Relaxed point defects in Tm12SbTe20 (P2/m)

Each is one defect in a periodic cell, named by the atoms that it adds and removes. Nearby atoms may have rearranged, and its site needn't be the most stable one. Unless it was free, the lattice is the bulk crystal's, which may come from another functional.

One Te vacancy (Sb3Te59Tm36), relaxed in r2SCAN+rVV10:
98
Lattice="-9.8513 0 6.9273 7.4032 0 -20.8089 0 -21.4109 0" pbc="T T T"
Tm 6.162 -19.286 -17.346
Tm 6.17 -14.993 -17.345
Tm 6.17 -6.418 -17.345
Tm 6.162 -2.125 -17.346
Sb 5.917 -10.705 -17.175
Te 3.704 -19.275 -15.598
Te 0.016 -17.142 -15.601
Te 3.715 -14.989 -15.596
Te 0.03 -12.848 -15.606
Te 0.03 -8.563 -15.606
Te 3.715 -6.422 -15.596
Te 0.016 -4.269 -15.601
Te 3.704 -2.135 -15.598
Te 0.019 0 -15.575
Te 3.695 -10.705 -15.539
Tm 1.26 -15.013 -13.899
Tm 1.26 -6.398 -13.899
Te -1.225 -19.278 -12.176
Te 2.473 -17.151 -12.167
Te -1.205 -14.978 -12.176
Te -1.205 -6.433 -12.176
Te 2.473 -4.26 -12.167
Te -1.225 -2.133 -12.176
Te 2.468 0 -12.187
Te 2.434 -12.863 -12.142
Te 2.434 -8.547 -12.142
Tm 3.703 -19.289 -10.417
Tm 0.004 -17.159 -10.427
Tm 0.004 -4.251 -10.427
Tm 3.703 -2.122 -10.417
Tm 0.007 0 -10.422
Tm 0.12 -13.066 -10.25
Tm 0.12 -8.345 -10.25
Te 1.084 -10.705 -8.833
Te 1.236 -19.285 -8.667
Te -2.454 -17.153 -8.673
Te -2.435 -12.881 -8.671
Te -2.435 -8.529 -8.671
Te -2.454 -4.257 -8.673
Te 1.236 -2.126 -8.667
Te -2.448 0 -8.653
Te 1.285 -15.131 -8.565
Te 1.285 -6.28 -8.565
Tm -4.911 0 -6.951
Tm -1.252 -15.047 -6.901
Tm -1.252 -6.363 -6.901
Te -3.682 -19.273 -5.228
Te 0.006 -17.147 -5.204
Te -3.695 -14.998 -5.238
Te 0.004 -12.876 -5.232
Te -3.682 -10.705 -5.224
Te 0.004 -8.535 -5.232
Te -3.695 -6.413 -5.238
Te 0.006 -4.264 -5.204
Te -3.682 -2.138 -5.228
Te 0.006 0 -5.24
Tm -2.46 -17.113 -3.466
Tm -6.122 -15.005 -3.499
Sb -6.061 -10.705 -3.516
Sb 1.23 -10.705 -3.514
Tm -6.122 -6.406 -3.499
Tm -2.46 -4.298 -3.466
Tm -2.459 0 -3.482
Tm -2.454 -12.786 -3.44
Tm -2.454 -8.625 -3.44
Te -1.234 -19.275 -1.728
Te -4.93 -17.148 -1.73
Te -1.229 -15.014 -1.693
Te -4.961 -12.873 -1.714
Te -1.193 -10.705 -1.712
Te -4.961 -8.537 -1.714
Te -1.229 -6.397 -1.693
Te -4.93 -4.263 -1.73
Te -1.234 -2.136 -1.728
Te -4.918 0 -1.714
Tm -3.697 -15.024 -0.008
Tm -3.697 -6.386 -0.008
Tm -7.378 0 -0.006
Tm -0.014 0 -0.015
Te -6.153 -19.274 1.712
Te -2.458 -17.145 1.712
Te -6.164 -15.024 1.686
Te -2.42 -12.864 1.683
Te -6.148 -10.705 1.679
Te -2.42 -8.547 1.683
Te -6.164 -6.387 1.686
Te -2.458 -4.266 1.712
Te -6.153 -2.137 1.712
Te -2.472 0 1.69
Tm -4.93 -12.817 3.396
Tm -4.93 -8.594 3.396
Tm -8.612 -19.287 3.463
Tm -4.922 -17.111 3.462
Tm -8.62 -14.978 3.471
Tm -8.62 -6.433 3.471
Tm -4.922 -4.3 3.462
Tm -8.612 -2.124 3.463
Tm -4.926 0 3.462
